Relaxed surfaces of AlCl5I2 (Pmn21)

Miller indices refer to the conventional cell with roughly a = 8.2 Å, b = 8.0 Å, c = 7.7 Å. A slab's termination, or an adsorbate's site, needn't be the most stable one. Unless it was free, the lattice is the bulk crystal's, which may come from another functional.

A (012) slab (6 Al, 30 Cl and 12 I atoms), relaxed in r2SCAN+rVV10 with the first 21 atoms held:
48
Lattice="8.2143 0 0 0 18.1708 0 0 0 28.152" pbc="T T F"
Al 0 0.773 12
Cl 1.769 1.903 11.979
Cl 6.446 1.903 11.979
Al 4.107 8.401 12.744
Cl 4.107 10.74 13.192
Cl 2.338 7.722 13.649
Cl 5.876 7.722 13.649
Cl 4.107 14.755 13.679
I 2.116 16.252 13.895
I 6.098 16.252 13.895
Cl 0 5.012 14.015
Cl 0 17.936 14.158
Cl 4.107 1.253 14.338
Cl 0 10.014 14.503
I 1.991 4.31 15.355
I 6.223 4.31 15.355
Al 0 11.74 15.681
Cl 1.769 12.87 15.661
Cl 6.446 12.87 15.661
Al 4.107 1.197 16.426
Cl 4.107 3.537 16.874
Cl 0 6.392 6.871
Al 0 8.089 8.09
Cl 1.764 9.21 8.235
Cl 6.451 9.21 8.235
Cl 4.107 3.859 10.289
I 2.102 5.368 10.25
I 6.113 5.368 10.25
Cl 0 7.029 10.294
Cl 0 12.191 10.327
Cl 4.107 8.504 10.662
Cl 0 17.233 10.78
I 1.989 11.521 11.672
I 6.226 11.521 11.672
Cl 4.107 7.522 17.092
Cl 2.302 0.629 17.342
Cl 5.912 0.629 17.342
Cl 0 15.82 17.435
I 2.111 8.991 17.455
I 6.104 8.991 17.455
Cl 0 10.658 17.822
Cl 4.107 12.085 18.165
I 1.985 15.257 18.85
I 6.229 15.257 18.85
Al 4.107 12.291 20.253
Cl 4.107 14.683 20.395
Cl 2.301 11.83 21.208
Cl 5.914 11.83 21.208
